Relaxed structures: P4/nmm SnO(001) on I-42m Cu2ZnGeSe4(001)

2 cells of SnO(001) on 1 of Cu2ZnGeSe4(001), with [1-10] along [100]; the film is strained by +3.6% and +3.6% in the plane and −0.8% along its normal. The learned potential PET-MAD placed the film on the substrate, for up to three pairs of terminations. DFT then relaxed up to 6 Å on each side of the interface, with the rest of the substrate held and the rest of the film rigid, and the same atoms of each slab alone.

The interface (8 Cu, 4 Ge, 20 O, 16 Se, 20 Sn and 4 Zn atoms), relaxed in r2SCAN+rVV10:
72
Lattice="5.5615 0 0 0 5.5615 0 0 0 57.6" pbc="T T F"
Cu 2.776 0.016 6.833
Se 4.402 1.509 7.022
Se 1.171 4.062 7.022
Zn 2.779 2.779 8.434
Ge 5.56 5.56 8.494
Se 1.375 1.36 9.932
Se 4.185 4.201 9.932
Cu 2.781 0 11.274
Cu 0 2.781 11.274
Se 4.144 1.417 12.618
Se 1.417 4.144 12.618
Zn 0 0 14.058
Ge 2.781 2.781 14.058
Se 1.417 1.417 15.497
Se 4.144 4.144 15.497
Cu 2.781 0 16.842
Cu 0 2.781 16.842
Se 4.198 1.363 18.186
Se 1.363 4.198 18.186
Ge 0 0 19.626
Zn 2.781 2.781 19.626
Se 1.363 1.363 21.065
Se 4.198 4.198 21.065
Cu 5.554 2.773 22.394
Cu 2.771 5.552 22.42
Se 4.149 1.417 23.745
Se 1.399 4.122 23.746
Ge 2.772 2.763 25.188
Zn 5.546 5.547 25.199
Se 1.544 1.275 26.625
Se 3.972 4.269 26.634
Cu 0.089 2.897 27.366
Sn 4.181 1.385 29.28
Sn 1.335 4.134 29.324
O 2.74 5.521 30.3
O 2.758 2.753 30.352
O 5.536 5.532 30.415
O 5.536 2.752 30.509
Sn 1.377 1.352 31.495
Sn 4.126 4.149 31.495
Sn 4.123 1.341 33.96
Sn 1.342 4.122 33.96
O 2.732 2.731 35.072
O 5.511 2.73 35.071
O 2.731 5.511 35.071
O 5.513 5.512 35.072
Sn 1.341 1.342 36.18
Sn 4.122 4.123 36.18
Sn 4.123 1.341 38.693
Sn 1.342 4.122 38.693
O 2.732 2.731 39.805
O 5.511 2.73 39.804
O 2.731 5.511 39.804
O 5.513 5.512 39.805
Sn 1.341 1.342 40.913
Sn 4.122 4.123 40.913
Sn 4.123 1.341 43.427
Sn 1.342 4.122 43.427
O 2.732 2.731 44.539
O 5.511 2.73 44.537
O 2.731 5.511 44.537
O 5.513 5.512 44.539
Sn 1.341 1.342 45.646
Sn 4.122 4.123 45.646
Sn 4.131 1.352 48.288
Sn 1.351 4.133 48.288
O 2.74 2.742 49.402
O 5.519 2.742 49.399
O 2.738 5.523 49.399
O 5.52 5.523 49.402
Sn 1.351 1.353 50.512
Sn 4.132 4.134 50.512

The strained slab of P4/nmm SnO(001) alone (20 O and 20 Sn atoms), relaxed in r2SCAN+rVV10:
40
Lattice="5.5615 0 0 0 5.5615 0 0 0 34.56" pbc="T T F"
Sn 4.093 1.297 6.637
Sn 1.312 4.078 6.637
O 2.702 2.687 7.749
O 5.483 2.687 7.749
O 2.703 5.468 7.749
O 5.483 5.467 7.749
Sn 1.312 1.297 8.859
Sn 4.093 4.077 8.859
Sn 4.088 1.29 11.432
Sn 1.307 4.071 11.432
O 2.697 2.68 12.544
O 5.476 2.679 12.543
O 2.696 5.459 12.543
O 5.478 5.46 12.544
Sn 1.306 1.291 13.652
Sn 4.087 4.071 13.652
Sn 4.088 1.29 16.165
Sn 1.307 4.071 16.165
O 2.697 2.68 17.277
O 5.476 2.679 17.276
O 2.696 5.459 17.276
O 5.478 5.46 17.277
Sn 1.306 1.291 18.385
Sn 4.087 4.071 18.385
Sn 4.088 1.29 20.899
Sn 1.307 4.071 20.899
O 2.697 2.68 22.011
O 5.476 2.679 22.009
O 2.696 5.459 22.009
O 5.478 5.46 22.011
Sn 1.306 1.291 23.118
Sn 4.087 4.071 23.118
Sn 4.096 1.301 25.76
Sn 1.315 4.081 25.76
O 2.705 2.69 26.873
O 5.484 2.69 26.871
O 2.703 5.471 26.871
O 5.485 5.471 26.873
Sn 1.316 1.302 27.983
Sn 4.097 4.082 27.983
